Relaxed structures from a DFT study of these cases:
- a single Ru adatom on bare rutile TiO2(110)
- a 2-atom Ru cluster on bare rutile TiO2(110)
- a 3-atom Ru cluster on bare rutile TiO2(110)
- a 4-atom Ru cluster on bare rutile TiO2(110)
- a 5-atom Ru cluster on bare rutile TiO2(110)
- a 6-atom Ru cluster on bare rutile TiO2(110)

They can include metastable forms and reference structures, such as a clean host or a free molecule. Learned potentials proposed many of the starting structures, and made any amorphous part.

A slab (H12O78Ru4Ti36, net moment 2 μB), relaxed in PBEsol with the first 54 atoms held:
130
Lattice="10.9719 0 0 3.3121 10.4601 0 0 0 28.6" pbc="T T F"
H 0.693 0.504 2
H 3.074 2.247 2
H 5.455 3.991 2
H 7.836 5.734 2
H 10.216 7.477 2
H 12.597 9.221 2
H 6.2 1.511 2.433
O 2.484 1.582 2.391
O 4.865 3.325 2.391
H 8.581 3.255 2.433
H 10.962 4.998 2.433
O 7.245 5.068 2.391
H 2.371 6.741 2.433
O 9.626 6.812 2.391
H 4.751 8.485 2.433
O 12.007 8.555 2.391
H 7.132 10.228 2.433
O 3.415 10.298 2.391
O 6.676 0.872 3.001
O 9.057 2.615 3.001
O 11.438 4.358 3.001
O 2.846 6.102 3.001
O 5.227 7.845 3.001
O 7.608 9.588 3.001
Ti 0 0 4.27
Ti 5.486 0 4.27
O 9.032 0.152 4.27
O 4.321 1.591 4.27
Ti 2.381 1.743 4.27
Ti 7.867 1.743 4.27
O 11.413 1.895 4.27
O 6.701 3.335 4.27
Ti 4.761 3.487 4.27
Ti 10.247 3.487 4.27
O 2.821 3.639 4.27
O 9.082 5.078 4.27
Ti 1.656 5.23 4.27
Ti 7.142 5.23 4.27
O 5.202 5.382 4.27
O 11.463 6.822 4.27
Ti 4.037 6.973 4.27
Ti 9.523 6.973 4.27
O 7.583 7.125 4.27
O 2.871 8.565 4.27
Ti 6.417 8.717 4.27
Ti 11.903 8.717 4.27
O 9.964 8.869 4.27
O 5.252 10.308 4.27
O 6.676 0.872 5.538
O 9.057 2.615 5.538
O 11.438 4.358 5.538
O 2.846 6.102 5.538
O 5.227 7.845 5.538
O 7.608 9.588 5.538
O 2.44 1.735 6.297
O 4.768 3.453 6.306
O 7.169 5.199 6.295
O 9.55 6.954 6.305
O 11.928 8.697 6.307
O 3.346 10.444 6.293
Ti 8.347 6.03 7.438
Ti 13.169 9.574 7.439
O 8.65 0.696 7.512
Ti 1.303 0.888 7.462
O 11.012 2.448 7.516
Ti 5.917 4.285 7.477
O 4.806 5.934 7.539
O 11.878 6.248 7.549
O 7.185 7.655 7.506
Ti 10.757 7.801 7.463
O 9.583 9.405 7.518
Ti 6.718 0.838 7.623
O 4.754 1 7.609
Ti 3.619 2.58 7.643
O 7.143 2.753 7.572
O 2.43 4.201 7.567
Ti 11.473 4.312 7.64
O 9.507 4.503 7.567
Ti 5.267 7.814 7.636
O 3.307 8.009 7.556
Ti 7.653 9.534 7.64
O 5.685 9.731 7.582
Ti 9.085 2.574 7.654
Ti 2.871 6.081 7.666
O 10.937 0.017 8.832
O 2.326 1.769 8.798
O 4.828 3.497 8.82
O 7.177 5.25 8.829
O 9.543 6.965 8.854
O 11.918 8.695 8.857
O 6.803 0.773 9.512
O 11.441 4.337 9.538
O 2.823 6.15 9.525
O 5.269 7.786 9.538
O 7.688 9.418 9.513
O 9.119 2.554 9.554
O 4.412 1.479 10.487
Ti 7.158 5.239 10.615
Ti 9.54 6.942 10.639
Ti 11.94 8.667 10.64
Ti 3.308 10.411 10.614
O 2.957 3.729 10.708
Ti 2.432 1.644 10.779
Ti 4.887 3.379 10.817
O 5.19 10.231 10.815
Ti 8.882 10.376 10.826
O 6.813 3.387 10.914
Ti 12.594 5.207 10.877
O 5.325 5.369 10.948
Ti 4.131 6.986 10.935
O 9.037 0.041 11.036
Ti 7.872 1.68 11.015
Ti 10.162 3.432 10.983
O 9.119 5.098 10.996
O 11.463 6.809 11.028
O 7.673 7.091 11.041
O 2.862 8.546 10.984
Ti 6.449 8.716 10.997
O 10.026 8.786 11.03
O 11.376 1.746 11.143
O 6.538 0.955 12.05
O 9.04 2.577 12.106
O 11.532 4.164 12.105
O 2.967 5.981 12.099
O 5.257 7.837 12.067
O 7.51 9.824 12.063
Ru 4.047 1.572 12.527
Ru 3.382 4.13 12.691
Ru 1.574 2.496 12.846
Ru 3.264 2.737 14.514

A slab (H12O78Ru4Ti36, net moment 2 μB), relaxed in rev-vdW-DF2 with the first 54 atoms held:
130
Lattice="10.9719 0 0 3.3121 10.4601 0 0 0 28.6" pbc="T T F"
H 0.693 0.504 2
H 3.074 2.247 2
H 5.455 3.991 2
H 7.836 5.734 2
H 10.216 7.477 2
H 12.597 9.221 2
H 6.2 1.511 2.433
O 2.484 1.582 2.391
O 4.865 3.325 2.391
H 8.581 3.255 2.433
H 10.962 4.998 2.433
O 7.245 5.068 2.391
H 2.371 6.741 2.433
O 9.626 6.812 2.391
H 4.751 8.485 2.433
O 12.007 8.555 2.391
H 7.132 10.228 2.433
O 3.415 10.298 2.391
O 6.676 0.872 3.001
O 9.057 2.615 3.001
O 11.438 4.358 3.001
O 2.846 6.102 3.001
O 5.227 7.845 3.001
O 7.608 9.588 3.001
Ti 0 0 4.27
Ti 5.486 0 4.27
O 9.032 0.152 4.27
O 4.321 1.591 4.27
Ti 2.381 1.743 4.27
Ti 7.867 1.743 4.27
O 11.413 1.895 4.27
O 6.701 3.335 4.27
Ti 4.761 3.487 4.27
Ti 10.247 3.487 4.27
O 2.821 3.639 4.27
O 9.082 5.078 4.27
Ti 1.656 5.23 4.27
Ti 7.142 5.23 4.27
O 5.202 5.382 4.27
O 11.463 6.822 4.27
Ti 4.037 6.973 4.27
Ti 9.523 6.973 4.27
O 7.583 7.125 4.27
O 2.871 8.565 4.27
Ti 6.417 8.717 4.27
Ti 11.903 8.717 4.27
O 9.964 8.869 4.27
O 5.252 10.308 4.27
O 6.676 0.872 5.538
O 9.057 2.615 5.538
O 11.438 4.358 5.538
O 2.846 6.102 5.538
O 5.227 7.845 5.538
O 7.608 9.588 5.538
O 2.438 1.735 6.314
O 4.769 3.453 6.322
O 7.168 5.195 6.308
O 9.553 6.95 6.317
O 11.931 8.693 6.319
O 3.349 10.442 6.307
O 8.651 0.692 7.531
Ti 1.288 0.912 7.489
O 11.013 2.445 7.534
Ti 5.899 4.305 7.502
Ti 8.324 6.059 7.456
O 7.188 7.652 7.523
Ti 10.737 7.83 7.484
O 9.585 9.401 7.534
Ti 13.151 9.603 7.457
Ti 6.704 0.858 7.649
O 4.755 1 7.631
O 7.143 2.752 7.6
O 2.431 4.198 7.582
O 9.507 4.501 7.592
O 4.808 5.932 7.557
O 11.879 6.247 7.573
O 3.307 8.007 7.582
O 5.686 9.731 7.61
Ti 3.597 2.607 7.671
Ti 9.08 2.592 7.691
Ti 11.457 4.335 7.659
Ti 2.857 6.098 7.69
Ti 5.248 7.827 7.672
Ti 7.636 9.552 7.663
O 2.325 1.773 8.842
O 10.937 0.016 8.867
O 4.821 3.501 8.86
O 7.179 5.249 8.864
O 9.543 6.965 8.888
O 11.918 8.695 8.891
O 6.807 0.767 9.548
O 7.693 9.416 9.545
O 9.125 2.549 9.597
O 11.444 4.333 9.572
O 2.828 6.141 9.561
O 5.271 7.779 9.577
O 4.41 1.475 10.54
Ti 7.163 5.23 10.655
Ti 9.543 6.939 10.68
Ti 11.943 8.666 10.682
Ti 3.32 10.408 10.655
Ti 2.433 1.652 10.844
O 2.949 3.717 10.785
Ti 4.886 3.377 10.873
Ti 12.59 5.203 10.915
O 5.202 10.227 10.855
Ti 8.883 10.368 10.862
O 6.814 3.377 10.959
Ti 10.174 3.426 11.041
O 9.123 5.091 11.04
O 5.324 5.364 10.995
Ti 4.127 6.975 10.993
O 2.868 8.54 11.027
O 9.043 0.041 11.088
Ti 7.878 1.673 11.077
O 11.467 6.805 11.072
O 7.672 7.085 11.089
Ti 6.452 8.705 11.053
O 10.029 8.783 11.081
O 11.383 1.747 11.189
O 6.537 0.947 12.112
O 5.255 7.833 12.135
O 7.527 9.798 12.121
O 9.044 2.576 12.176
O 11.544 4.166 12.161
O 2.959 5.98 12.163
Ru 4.065 1.568 12.607
Ru 3.401 4.128 12.797
Ru 1.597 2.468 12.962
Ru 3.325 2.741 14.635

A slab (H12O78Ru5Ti36, net moment 2 μB), relaxed in r2SCAN+rVV10 with the first 54 atoms held:
131
Lattice="10.9719 0 0 3.3121 10.4601 0 0 0 28.6" pbc="T T F"
H 0.693 0.504 2
H 3.074 2.247 2
H 5.455 3.991 2
H 7.836 5.734 2
H 10.216 7.477 2
H 12.597 9.221 2
H 6.2 1.511 2.433
O 2.484 1.582 2.391
O 4.865 3.325 2.391
H 8.581 3.255 2.433
H 10.962 4.998 2.433
O 7.245 5.068 2.391
H 2.371 6.741 2.433
O 9.626 6.812 2.391
H 4.751 8.485 2.433
O 12.007 8.555 2.391
H 7.132 10.228 2.433
O 3.415 10.298 2.391
O 6.676 0.872 3.001
O 9.057 2.615 3.001
O 11.438 4.358 3.001
O 2.846 6.102 3.001
O 5.227 7.845 3.001
O 7.608 9.588 3.001
Ti 0 0 4.27
Ti 5.486 0 4.27
O 9.032 0.152 4.27
O 4.321 1.591 4.27
Ti 2.381 1.743 4.27
Ti 7.867 1.743 4.27
O 11.413 1.895 4.27
O 6.701 3.335 4.27
Ti 4.761 3.487 4.27
Ti 10.247 3.487 4.27
O 2.821 3.639 4.27
O 9.082 5.078 4.27
Ti 1.656 5.23 4.27
Ti 7.142 5.23 4.27
O 5.202 5.382 4.27
O 11.463 6.822 4.27
Ti 4.037 6.973 4.27
Ti 9.523 6.973 4.27
O 7.583 7.125 4.27
O 2.871 8.565 4.27
Ti 6.417 8.717 4.27
Ti 11.903 8.717 4.27
O 9.964 8.869 4.27
O 5.252 10.308 4.27
O 6.676 0.872 5.538
O 9.057 2.615 5.538
O 11.438 4.358 5.538
O 2.846 6.102 5.538
O 5.227 7.845 5.538
O 7.608 9.588 5.538
O 2.401 1.716 6.282
O 4.787 3.464 6.296
O 7.168 5.207 6.295
O 9.554 6.958 6.286
O 11.953 8.719 6.298
O 3.324 10.429 6.304
Ti 5.966 4.325 7.441
Ti 8.4 6.099 7.424
Ti 1.156 0.802 7.504
O 11.014 2.456 7.532
Ti 3.538 2.55 7.458
O 2.426 4.18 7.511
O 9.51 4.516 7.549
O 4.817 5.917 7.508
O 7.198 7.667 7.503
Ti 10.819 7.89 7.486
O 9.57 9.428 7.526
O 8.626 0.711 7.576
Ti 6.691 0.858 7.646
O 4.741 1.011 7.561
Ti 9.084 2.588 7.627
O 7.123 2.767 7.552
Ti 11.46 4.342 7.618
Ti 2.867 6.07 7.621
O 11.896 6.24 7.554
Ti 5.265 7.814 7.591
O 3.316 7.979 7.589
Ti 7.64 9.562 7.64
O 5.692 9.721 7.577
Ti 13.13 9.56 7.65
O 0.03 0.037 8.809
O 2.418 1.77 8.813
O 4.791 3.488 8.841
O 7.15 5.232 8.848
O 9.502 6.973 8.823
O 11.873 8.683 8.818
O 9.058 2.657 9.521
O 11.466 4.342 9.53
O 2.905 5.987 9.51
O 5.342 7.727 9.512
O 7.691 9.497 9.543
O 6.646 0.879 9.552
O 2.906 8.495 10.515
Ti 4.808 3.474 10.621
Ti 7.14 5.234 10.624
Ti 9.531 6.981 10.603
O 9.037 0.139 10.725
Ti 2.436 1.76 10.674
O 5.36 10.31 10.68
Ti 4.04 6.948 10.798
Ti 3.351 10.381 10.837
Ti 7.905 1.755 10.919
O 11.502 1.906 10.869
Ti 10.222 3.532 10.927
O 11.376 6.73 10.895
Ti 11.977 8.617 10.9
Ti 6.483 8.687 10.868
O 4.391 1.64 10.969
O 6.72 3.369 10.994
O 2.918 3.63 10.981
Ti 1.638 5.143 10.951
O 9.05 5.093 10.982
O 5.246 5.346 11.007
O 7.6 7.072 11.04
O 9.963 8.78 10.995
Ti 8.901 10.443 10.999
O 5.092 7.981 12.05
O 6.844 0.752 12.1
O 9.189 2.485 12.075
O 11.475 4.279 12.078
O 2.763 6.228 12.073
O 7.544 9.685 12.112
Ru 12.571 10.188 12.8
Ru 2.593 0.336 12.982
Ru 0.451 1.372 12.955
Ru 12.921 7.787 13.161
Ru 3.94 9.316 13.152

A slab (H12O78Ru5Ti36, net moment 4 μB), relaxed in r2SCAN+rVV10 with the first 54 atoms held:
131
Lattice="10.9719 0 0 3.3121 10.4601 0 0 0 28.6" pbc="T T F"
H 0.693 0.504 2
H 3.074 2.247 2
H 5.455 3.991 2
H 7.836 5.734 2
H 10.216 7.477 2
H 12.597 9.221 2
H 6.2 1.511 2.433
O 2.484 1.582 2.391
O 4.865 3.325 2.391
H 8.581 3.255 2.433
H 10.962 4.998 2.433
O 7.245 5.068 2.391
H 2.371 6.741 2.433
O 9.626 6.812 2.391
H 4.751 8.485 2.433
O 12.007 8.555 2.391
H 7.132 10.228 2.433
O 3.415 10.298 2.391
O 6.676 0.872 3.001
O 9.057 2.615 3.001
O 11.438 4.358 3.001
O 2.846 6.102 3.001
O 5.227 7.845 3.001
O 7.608 9.588 3.001
Ti 0 0 4.27
Ti 5.486 0 4.27
O 9.032 0.152 4.27
O 4.321 1.591 4.27
Ti 2.381 1.743 4.27
Ti 7.867 1.743 4.27
O 11.413 1.895 4.27
O 6.701 3.335 4.27
Ti 4.761 3.487 4.27
Ti 10.247 3.487 4.27
O 2.821 3.639 4.27
O 9.082 5.078 4.27
Ti 1.656 5.23 4.27
Ti 7.142 5.23 4.27
O 5.202 5.382 4.27
O 11.463 6.822 4.27
Ti 4.037 6.973 4.27
Ti 9.523 6.973 4.27
O 7.583 7.125 4.27
O 2.871 8.565 4.27
Ti 6.417 8.717 4.27
Ti 11.903 8.717 4.27
O 9.964 8.869 4.27
O 5.252 10.308 4.27
O 6.676 0.872 5.538
O 9.057 2.615 5.538
O 11.438 4.358 5.538
O 2.846 6.102 5.538
O 5.227 7.845 5.538
O 7.608 9.588 5.538
O 2.41 1.726 6.3
O 4.792 3.472 6.293
O 7.194 5.225 6.31
O 9.518 6.929 6.295
O 11.933 8.693 6.279
O 3.343 10.442 6.297
Ti 3.639 2.622 7.437
Ti 10.661 7.773 7.45
Ti 13.091 9.538 7.432
O 8.639 0.686 7.51
Ti 1.222 0.851 7.457
O 11.032 2.431 7.515
O 2.439 4.183 7.521
Ti 6.058 4.393 7.489
O 4.798 5.936 7.514
O 9.562 9.422 7.514
O 5.669 9.739 7.544
Ti 6.698 0.845 7.613
O 4.755 1.035 7.551
Ti 9.086 2.578 7.638
O 7.133 2.751 7.579
O 9.519 4.488 7.601
Ti 2.865 6.076 7.634
O 11.904 6.237 7.569
O 7.185 7.687 7.571
Ti 5.249 7.812 7.613
O 3.291 7.99 7.558
Ti 7.625 9.573 7.637
Ti 11.47 4.329 7.653
Ti 8.359 6.066 7.677
O 0.02 0.001 8.844
O 2.394 1.733 8.849
O 4.736 3.496 8.842
O 7.08 5.227 8.83
O 9.589 7.006 8.792
O 11.935 8.732 8.806
O 6.709 0.791 9.526
O 9.139 2.488 9.518
O 11.545 4.251 9.537
O 5.211 7.828 9.52
O 7.595 9.643 9.52
O 2.908 6.038 9.553
O 9.147 5.003 10.44
Ti 0.021 0.004 10.627
Ti 2.399 1.718 10.633
Ti 4.795 3.446 10.625
Ti 11.924 8.706 10.589
O 7.67 7.173 10.668
O 6.663 3.248 10.839
Ti 9.66 6.851 10.807
Ti 6.391 8.685 10.824
Ti 7.84 1.622 10.907
Ti 10.226 3.48 10.869
Ti 7.268 5.141 10.903
O 11.601 6.867 10.882
O 10.084 8.84 10.935
O 9.11 0.102 10.994
O 4.304 1.578 10.988
O 11.464 1.85 11.016
O 2.844 3.551 11.037
Ti 1.737 5.18 10.973
Ti 3.989 6.96 10.977
O 2.912 8.597 10.975
O 5.253 10.313 10.978
Ti 8.817 10.412 10.975
O 5.202 5.258 11.129
O 6.685 0.84 12.063
O 8.992 2.621 12.084
O 11.323 4.513 12.103
O 2.857 6.079 12.099
O 5.323 7.709 12.076
O 7.699 9.394 12.089
Ru 8.239 7.427 12.67
Ru 6.339 5.929 12.949
Ru 8.135 4.121 13.174
Ru 9.866 5.564 13.184
Ru 7.921 6.1 14.73

A slab (H12O78Ru5Ti36, net moment 2 μB), relaxed in r2SCAN+rVV10 with the first 54 atoms held:
131
Lattice="10.9719 0 0 3.3121 10.4601 0 0 0 28.6" pbc="T T F"
H 0.693 0.504 2
H 3.074 2.247 2
H 5.455 3.991 2
H 7.836 5.734 2
H 10.216 7.477 2
H 12.597 9.221 2
H 6.2 1.511 2.433
O 2.484 1.582 2.391
O 4.865 3.325 2.391
H 8.581 3.255 2.433
H 10.962 4.998 2.433
O 7.245 5.068 2.391
H 2.371 6.741 2.433
O 9.626 6.812 2.391
H 4.751 8.485 2.433
O 12.007 8.555 2.391
H 7.132 10.228 2.433
O 3.415 10.298 2.391
O 6.676 0.872 3.001
O 9.057 2.615 3.001
O 11.438 4.358 3.001
O 2.846 6.102 3.001
O 5.227 7.845 3.001
O 7.608 9.588 3.001
Ti 0 0 4.27
Ti 5.486 0 4.27
O 9.032 0.152 4.27
O 4.321 1.591 4.27
Ti 2.381 1.743 4.27
Ti 7.867 1.743 4.27
O 11.413 1.895 4.27
O 6.701 3.335 4.27
Ti 4.761 3.487 4.27
Ti 10.247 3.487 4.27
O 2.821 3.639 4.27
O 9.082 5.078 4.27
Ti 1.656 5.23 4.27
Ti 7.142 5.23 4.27
O 5.202 5.382 4.27
O 11.463 6.822 4.27
Ti 4.037 6.973 4.27
Ti 9.523 6.973 4.27
O 7.583 7.125 4.27
O 2.871 8.565 4.27
Ti 6.417 8.717 4.27
Ti 11.903 8.717 4.27
O 9.964 8.869 4.27
O 5.252 10.308 4.27
O 6.676 0.872 5.538
O 9.057 2.615 5.538
O 11.438 4.358 5.538
O 2.846 6.102 5.538
O 5.227 7.845 5.538
O 7.608 9.588 5.538
O 2.413 1.725 6.296
O 4.79 3.467 6.299
O 7.174 5.212 6.29
O 9.574 6.966 6.304
O 11.904 8.672 6.296
O 3.341 10.433 6.28
Ti 1.19 0.816 7.426
Ti 6.021 4.359 7.435
O 8.633 0.704 7.517
O 4.741 1.023 7.548
O 11.022 2.428 7.511
Ti 3.612 2.581 7.459
O 2.442 4.175 7.515
O 4.818 5.926 7.519
Ti 8.442 6.129 7.483
O 7.179 7.68 7.514
Ti 13.043 9.509 7.462
Ti 6.703 0.848 7.635
Ti 9.085 2.588 7.623
O 7.134 2.774 7.558
Ti 11.474 4.318 7.633
O 9.514 4.494 7.578
Ti 2.884 6.066 7.643
O 11.901 6.23 7.599
Ti 5.247 7.817 7.648
O 3.312 7.979 7.574
O 9.566 9.429 7.561
Ti 7.633 9.546 7.608
O 5.677 9.733 7.559
Ti 10.747 7.806 7.671
O 0.039 0.013 8.803
O 2.403 1.743 8.844
O 4.773 3.477 8.849
O 7.109 5.245 8.833
O 9.461 6.975 8.824
O 11.958 8.75 8.8
O 6.676 0.898 9.524
O 9.099 2.535 9.525
O 11.525 4.235 9.515
O 2.954 5.995 9.538
O 7.61 9.567 9.523
O 5.291 7.782 9.556
O 11.53 6.758 10.456
Ti 2.41 1.74 10.628
Ti 4.779 3.457 10.634
Ti 7.162 5.183 10.615
Ti 3.345 10.445 10.585
O 10.049 8.891 10.742
O 9.028 4.967 10.81
Ti 12.619 5.233 10.85
Ti 12.019 8.629 10.835
Ti 8.783 10.419 10.818
O 9.162 0.133 10.906
Ti 10.236 3.372 10.915
Ti 9.64 6.844 10.876
O 3 8.615 10.883
O 4.331 1.589 10.982
Ti 7.899 1.698 10.978
O 11.499 1.846 10.997
O 6.684 3.313 10.977
O 2.872 3.589 11.02
O 5.216 5.291 11.04
Ti 4.108 6.927 10.985
Ti 6.384 8.693 10.991
O 5.301 10.336 10.972
O 7.573 6.986 11.127
O 6.791 0.693 12.103
O 9.077 2.581 12.066
O 11.361 4.405 12.078
O 2.726 6.271 12.105
O 5.235 7.826 12.104
O 7.719 9.446 12.075
Ru 10.578 9.227 12.798
Ru 8.742 7.624 12.94
Ru 10.516 5.918 13.179
Ru 12.225 7.38 13.168
Ru 10.306 7.893 14.744

A slab (H12O78Ru5Ti36, net moment 2 μB), relaxed in PBEsol with the first 54 atoms held:
131
Lattice="10.9719 0 0 3.3121 10.4601 0 0 0 28.6" pbc="T T F"
H 0.693 0.504 2
H 3.074 2.247 2
H 5.455 3.991 2
H 7.836 5.734 2
H 10.216 7.477 2
H 12.597 9.221 2
H 6.2 1.511 2.433
O 2.484 1.582 2.391
O 4.865 3.325 2.391
H 8.581 3.255 2.433
H 10.962 4.998 2.433
O 7.245 5.068 2.391
H 2.371 6.741 2.433
O 9.626 6.812 2.391
H 4.751 8.485 2.433
O 12.007 8.555 2.391
H 7.132 10.228 2.433
O 3.415 10.298 2.391
O 6.676 0.872 3.001
O 9.057 2.615 3.001
O 11.438 4.358 3.001
O 2.846 6.102 3.001
O 5.227 7.845 3.001
O 7.608 9.588 3.001
Ti 0 0 4.27
Ti 5.486 0 4.27
O 9.032 0.152 4.27
O 4.321 1.591 4.27
Ti 2.381 1.743 4.27
Ti 7.867 1.743 4.27
O 11.413 1.895 4.27
O 6.701 3.335 4.27
Ti 4.761 3.487 4.27
Ti 10.247 3.487 4.27
O 2.821 3.639 4.27
O 9.082 5.078 4.27
Ti 1.656 5.23 4.27
Ti 7.142 5.23 4.27
O 5.202 5.382 4.27
O 11.463 6.822 4.27
Ti 4.037 6.973 4.27
Ti 9.523 6.973 4.27
O 7.583 7.125 4.27
O 2.871 8.565 4.27
Ti 6.417 8.717 4.27
Ti 11.903 8.717 4.27
O 9.964 8.869 4.27
O 5.252 10.308 4.27
O 6.676 0.872 5.538
O 9.057 2.615 5.538
O 11.438 4.358 5.538
O 2.846 6.102 5.538
O 5.227 7.845 5.538
O 7.608 9.588 5.538
O 2.404 1.719 6.29
O 4.792 3.46 6.296
O 7.174 5.205 6.299
O 9.557 6.95 6.295
O 11.938 8.704 6.288
O 3.349 10.432 6.284
Ti 5.955 4.306 7.425
Ti 8.403 6.096 7.425
O 8.622 0.71 7.544
Ti 1.213 0.824 7.541
Ti 3.519 2.533 7.525
O 11.02 2.465 7.546
O 2.419 4.184 7.515
O 4.812 5.915 7.5
O 7.203 7.667 7.5
Ti 10.823 7.892 7.524
O 9.577 9.426 7.514
Ti 13.164 9.554 7.539
Ti 6.7 0.861 7.609
O 4.757 1.005 7.563
Ti 9.094 2.574 7.637
O 7.125 2.759 7.554
Ti 11.451 4.35 7.613
O 9.516 4.511 7.554
Ti 2.873 6.049 7.63
O 11.904 6.238 7.562
Ti 5.277 7.8 7.573
O 3.318 7.973 7.58
Ti 7.655 9.561 7.637
O 5.693 9.712 7.583
O 10.947 0.054 8.74
O 2.437 1.765 8.824
O 4.785 3.505 8.842
O 9.513 6.971 8.84
O 11.881 8.683 8.822
O 7.153 5.232 8.855
O 9.04 2.655 9.527
O 2.918 5.948 9.537
O 5.355 7.68 9.5
O 7.742 9.486 9.536
O 6.675 0.857 9.557
O 11.465 4.372 9.562
O 2.932 8.485 10.42
O 5.332 10.242 10.452
Ti 4.774 3.488 10.626
Ti 7.143 5.242 10.625
Ti 9.538 6.985 10.624
O 9.011 0.098 10.725
O 11.48 1.911 10.712
Ti 3.391 10.375 10.682
Ti 4.073 6.962 10.767
Ti 6.489 8.716 10.841
Ti 2.488 1.6 10.866
Ti 7.878 1.782 10.931
Ti 10.232 3.526 10.918
O 11.387 6.721 10.939
Ti 12.036 8.573 10.864
O 4.453 1.645 10.95
O 6.728 3.374 11.012
O 2.928 3.608 11.045
Ti 1.658 5.112 10.968
O 9.057 5.079 11.012
O 5.249 5.35 11.034
O 7.618 7.08 11.041
O 9.992 8.775 11.035
Ti 8.95 10.452 10.954
O 5.144 7.98 12.024
O 6.833 0.777 12.092
O 9.264 2.357 12.081
O 11.51 4.183 12.092
O 2.721 6.336 12.118
O 7.482 9.754 12.117
Ru 0.652 1.425 12.633
Ru 12.774 10.244 12.649
Ru 4.098 9.444 12.998
Ru 2.761 0.305 13.172
Ru 13.227 7.937 13.177

A slab (H12O78Ru5Ti36, net moment 2 μB), relaxed in rev-vdW-DF2 with the first 54 atoms held:
131
Lattice="10.9719 0 0 3.3121 10.4601 0 0 0 28.6" pbc="T T F"
H 0.693 0.504 2
H 3.074 2.247 2
H 5.455 3.991 2
H 7.836 5.734 2
H 10.216 7.477 2
H 12.597 9.221 2
H 6.2 1.511 2.433
O 2.484 1.582 2.391
O 4.865 3.325 2.391
H 8.581 3.255 2.433
H 10.962 4.998 2.433
O 7.245 5.068 2.391
H 2.371 6.741 2.433
O 9.626 6.812 2.391
H 4.751 8.485 2.433
O 12.007 8.555 2.391
H 7.132 10.228 2.433
O 3.415 10.298 2.391
O 6.676 0.872 3.001
O 9.057 2.615 3.001
O 11.438 4.358 3.001
O 2.846 6.102 3.001
O 5.227 7.845 3.001
O 7.608 9.588 3.001
Ti 0 0 4.27
Ti 5.486 0 4.27
O 9.032 0.152 4.27
O 4.321 1.591 4.27
Ti 2.381 1.743 4.27
Ti 7.867 1.743 4.27
O 11.413 1.895 4.27
O 6.701 3.335 4.27
Ti 4.761 3.487 4.27
Ti 10.247 3.487 4.27
O 2.821 3.639 4.27
O 9.082 5.078 4.27
Ti 1.656 5.23 4.27
Ti 7.142 5.23 4.27
O 5.202 5.382 4.27
O 11.463 6.822 4.27
Ti 4.037 6.973 4.27
Ti 9.523 6.973 4.27
O 7.583 7.125 4.27
O 2.871 8.565 4.27
Ti 6.417 8.717 4.27
Ti 11.903 8.717 4.27
O 9.964 8.869 4.27
O 5.252 10.308 4.27
O 6.676 0.872 5.538
O 9.057 2.615 5.538
O 11.438 4.358 5.538
O 2.846 6.102 5.538
O 5.227 7.845 5.538
O 7.608 9.588 5.538
O 2.402 1.714 6.307
O 4.79 3.457 6.31
O 7.174 5.203 6.31
O 9.56 6.95 6.308
O 11.942 8.701 6.303
O 3.348 10.435 6.304
Ti 5.949 4.315 7.444
Ti 8.397 6.108 7.441
Ti 3.518 2.533 7.544
O 2.421 4.183 7.532
O 4.814 5.915 7.512
O 7.201 7.664 7.513
O 9.576 9.422 7.528
O 8.627 0.708 7.56
Ti 1.204 0.846 7.586
Ti 6.696 0.856 7.639
O 4.757 1.005 7.59
O 11.018 2.461 7.566
O 7.124 2.759 7.58
O 9.515 4.511 7.58
Ti 2.876 6.055 7.649
O 11.903 6.238 7.591
Ti 5.261 7.82 7.582
Ti 10.828 7.894 7.55
O 3.316 7.973 7.607
Ti 13.155 9.585 7.554
O 5.691 9.712 7.613
Ti 9.081 2.594 7.658
Ti 11.456 4.352 7.65
Ti 7.651 9.558 7.667
O 10.947 0.049 8.79
O 2.433 1.768 8.862
O 4.783 3.506 8.876
O 7.151 5.23 8.89
O 9.508 6.97 8.873
O 11.875 8.687 8.862
O 5.359 7.674 9.532
O 6.681 0.847 9.589
O 9.04 2.65 9.56
O 11.47 4.36 9.596
O 2.925 5.942 9.57
O 7.744 9.479 9.569
O 2.932 8.477 10.482
O 5.332 10.237 10.51
Ti 4.771 3.479 10.666
Ti 7.144 5.236 10.666
Ti 9.539 6.974 10.663
O 9.017 0.096 10.786
O 11.474 1.904 10.78
Ti 4.083 6.943 10.798
Ti 3.39 10.369 10.751
Ti 2.488 1.593 10.929
Ti 12.035 8.569 10.907
Ti 6.486 8.698 10.886
O 4.454 1.632 10.984
Ti 7.87 1.775 10.972
Ti 10.227 3.512 10.969
Ti 1.657 5.108 11.025
O 11.395 6.713 10.97
Ti 8.941 10.436 11.011
O 6.724 3.365 11.053
O 2.924 3.598 11.102
O 9.058 5.074 11.053
O 5.247 5.343 11.092
O 7.619 7.074 11.095
O 9.994 8.767 11.089
O 9.239 2.378 12.138
O 5.145 7.974 12.076
O 6.824 0.775 12.152
O 11.503 4.191 12.156
O 2.73 6.327 12.173
O 7.489 9.735 12.172
Ru 0.66 1.431 12.728
Ru 12.755 10.229 12.734
Ru 4.097 9.434 13.094
Ru 2.784 0.319 13.27
Ru 13.225 7.912 13.279
